Relaxed structures from a DFT study of these cases:
- NH3 adsorbed on bare Ru(0001)
- the reaction NH3 → NH2* + H* on bare Ru(0001)

They can include metastable forms and reference structures, such as a clean host or a free molecule. Learned potentials proposed many of the starting structures, and made any amorphous part.

A slab (H3NRu64), relaxed in r2SCAN+rVV10 with the first 32 atoms held:
68
Lattice="10.788 0 0 -5.394 9.3427 0 0 0 22.5" pbc="T T F"
Ru 0 1.557 6
Ru 2.697 1.557 6
Ru 5.394 1.557 6
Ru 8.091 1.557 6
Ru -1.348 3.893 6
Ru 1.348 3.893 6
Ru 4.045 3.893 6
Ru 6.743 3.893 6
Ru -2.697 6.228 6
Ru 0 6.228 6
Ru 2.697 6.228 6
Ru 5.394 6.228 6
Ru -4.045 8.564 6
Ru -1.348 8.564 6
Ru 1.348 8.564 6
Ru 4.045 8.564 6
Ru 1.348 0.779 8.126
Ru 4.045 0.779 8.126
Ru 6.743 0.779 8.126
Ru 9.44 0.779 8.126
Ru 0 3.114 8.126
Ru 2.697 3.114 8.126
Ru 5.394 3.114 8.126
Ru 8.091 3.114 8.126
Ru -1.348 5.45 8.126
Ru 1.348 5.45 8.126
Ru 4.045 5.45 8.126
Ru 6.743 5.45 8.126
Ru -2.697 7.786 8.126
Ru 0 7.786 8.126
Ru 2.697 7.786 8.126
Ru 5.394 7.786 8.126
Ru 1.346 3.893 10.246
Ru 6.74 3.894 10.248
Ru -1.351 8.566 10.247
Ru 4.044 8.566 10.246
Ru -0.002 1.559 10.255
Ru 2.695 1.557 10.255
Ru 5.391 1.558 10.255
Ru 8.09 1.558 10.255
Ru -1.35 3.893 10.255
Ru 4.043 3.894 10.255
Ru -2.699 6.231 10.255
Ru 0 6.231 10.254
Ru 2.694 6.231 10.253
Ru 5.391 6.23 10.255
Ru -4.047 8.566 10.255
Ru 1.346 8.563 10.254
Ru 4.069 0.782 12.295
Ru 6.739 0.777 12.305
Ru 9.408 0.784 12.296
Ru -0.018 3.139 12.296
Ru 2.709 3.138 12.295
Ru 5.387 3.113 12.303
Ru 8.091 3.112 12.303
Ru 1.345 5.441 12.306
Ru -1.348 5.455 12.305
Ru 4.039 5.455 12.305
Ru 6.738 5.458 12.303
Ru -2.689 7.763 12.295
Ru -0.012 7.793 12.307
Ru 2.703 7.792 12.306
Ru 5.38 7.762 12.295
Ru 1.345 0.781 12.362
N 1.342 0.78 14.557
H 0.505 0.325 14.91
H 2.154 0.282 14.912
H 1.367 1.731 14.913

A slab (H3NRu64), relaxed in r2SCAN+rVV10 with the first 32 atoms held:
68
Lattice="10.788 0 0 -5.394 9.3427 0 0 0 22.5" pbc="T T F"
Ru 0 1.557 6
Ru 2.697 1.557 6
Ru 5.394 1.557 6
Ru 8.091 1.557 6
Ru -1.348 3.893 6
Ru 1.348 3.893 6
Ru 4.045 3.893 6
Ru 6.743 3.893 6
Ru -2.697 6.228 6
Ru 0 6.228 6
Ru 2.697 6.228 6
Ru 5.394 6.228 6
Ru -4.045 8.564 6
Ru -1.348 8.564 6
Ru 1.348 8.564 6
Ru 4.045 8.564 6
Ru 1.348 0.779 8.126
Ru 4.045 0.779 8.126
Ru 6.743 0.779 8.126
Ru 9.44 0.779 8.126
Ru 0 3.114 8.126
Ru 2.697 3.114 8.126
Ru 5.394 3.114 8.126
Ru 8.091 3.114 8.126
Ru -1.348 5.45 8.126
Ru 1.348 5.45 8.126
Ru 4.045 5.45 8.126
Ru 6.743 5.45 8.126
Ru -2.697 7.786 8.126
Ru 0 7.786 8.126
Ru 2.697 7.786 8.126
Ru 5.394 7.786 8.126
Ru -0.001 1.559 10.246
Ru 5.392 1.559 10.246
Ru -2.699 6.23 10.249
Ru 2.694 6.229 10.246
Ru 2.695 1.558 10.255
Ru 8.089 1.556 10.254
Ru -1.35 3.894 10.255
Ru 1.346 3.894 10.255
Ru 4.044 3.893 10.255
Ru 6.739 3.894 10.255
Ru -0.001 6.229 10.256
Ru 5.392 6.23 10.255
Ru -4.048 8.565 10.255
Ru -1.351 8.566 10.255
Ru 1.348 8.566 10.254
Ru 4.042 8.566 10.254
Ru 1.335 0.758 12.297
Ru 4.054 0.755 12.294
Ru 6.731 0.785 12.307
Ru 9.444 0.786 12.306
Ru -0.031 3.118 12.294
Ru 5.418 3.118 12.297
Ru 8.087 3.111 12.305
Ru -1.346 5.449 12.303
Ru 6.733 5.45 12.303
Ru 1.331 5.473 12.297
Ru 4.058 5.475 12.294
Ru -2.7 7.793 12.303
Ru 0 7.789 12.305
Ru 2.695 7.778 12.306
Ru 5.388 7.789 12.305
Ru 2.693 3.116 12.363
N 2.692 3.116 14.559
H 3.176 2.296 14.914
H 1.74 3.106 14.914
H 3.16 3.944 14.915

A slab (H3NRu64), relaxed in r2SCAN+rVV10 with the first 32 atoms held:
68
Lattice="10.788 0 0 -5.394 9.3427 0 0 0 22.5" pbc="T T F"
Ru 0 1.557 6
Ru 2.697 1.557 6
Ru 5.394 1.557 6
Ru 8.091 1.557 6
Ru -1.348 3.893 6
Ru 1.348 3.893 6
Ru 4.045 3.893 6
Ru 6.743 3.893 6
Ru -2.697 6.228 6
Ru 0 6.228 6
Ru 2.697 6.228 6
Ru 5.394 6.228 6
Ru -4.045 8.564 6
Ru -1.348 8.564 6
Ru 1.348 8.564 6
Ru 4.045 8.564 6
Ru 1.348 0.779 8.126
Ru 4.045 0.779 8.126
Ru 6.743 0.779 8.126
Ru 9.44 0.779 8.126
Ru 0 3.114 8.126
Ru 2.697 3.114 8.126
Ru 5.394 3.114 8.126
Ru 8.091 3.114 8.126
Ru -1.348 5.45 8.126
Ru 1.348 5.45 8.126
Ru 4.045 5.45 8.126
Ru 6.743 5.45 8.126
Ru -2.697 7.786 8.126
Ru 0 7.786 8.126
Ru 2.697 7.786 8.126
Ru 5.394 7.786 8.126
Ru 1.347 3.893 10.245
Ru 6.741 3.894 10.249
Ru -1.351 8.566 10.246
Ru 4.044 8.566 10.245
Ru -0.003 1.559 10.256
Ru 2.695 1.558 10.255
Ru 5.391 1.558 10.255
Ru 8.09 1.558 10.256
Ru -1.35 3.893 10.255
Ru 4.043 3.894 10.256
Ru -2.699 6.231 10.255
Ru 0 6.231 10.254
Ru 2.694 6.231 10.254
Ru 5.391 6.229 10.255
Ru -4.047 8.566 10.255
Ru 1.346 8.563 10.254
Ru 4.07 0.783 12.295
Ru 6.739 0.777 12.305
Ru 9.409 0.783 12.297
Ru -0.018 3.14 12.295
Ru 2.708 3.137 12.297
Ru 5.386 3.113 12.303
Ru 8.093 3.113 12.303
Ru 1.345 5.442 12.306
Ru -1.349 5.454 12.305
Ru 4.039 5.454 12.305
Ru 6.738 5.459 12.303
Ru -2.688 7.763 12.296
Ru -0.012 7.793 12.307
Ru 2.703 7.793 12.306
Ru 5.379 7.762 12.294
Ru 1.345 0.781 12.363
N 1.344 0.779 14.559
H 2.258 1.042 14.915
H 0.658 1.438 14.915
H -4.279 9.197 14.912
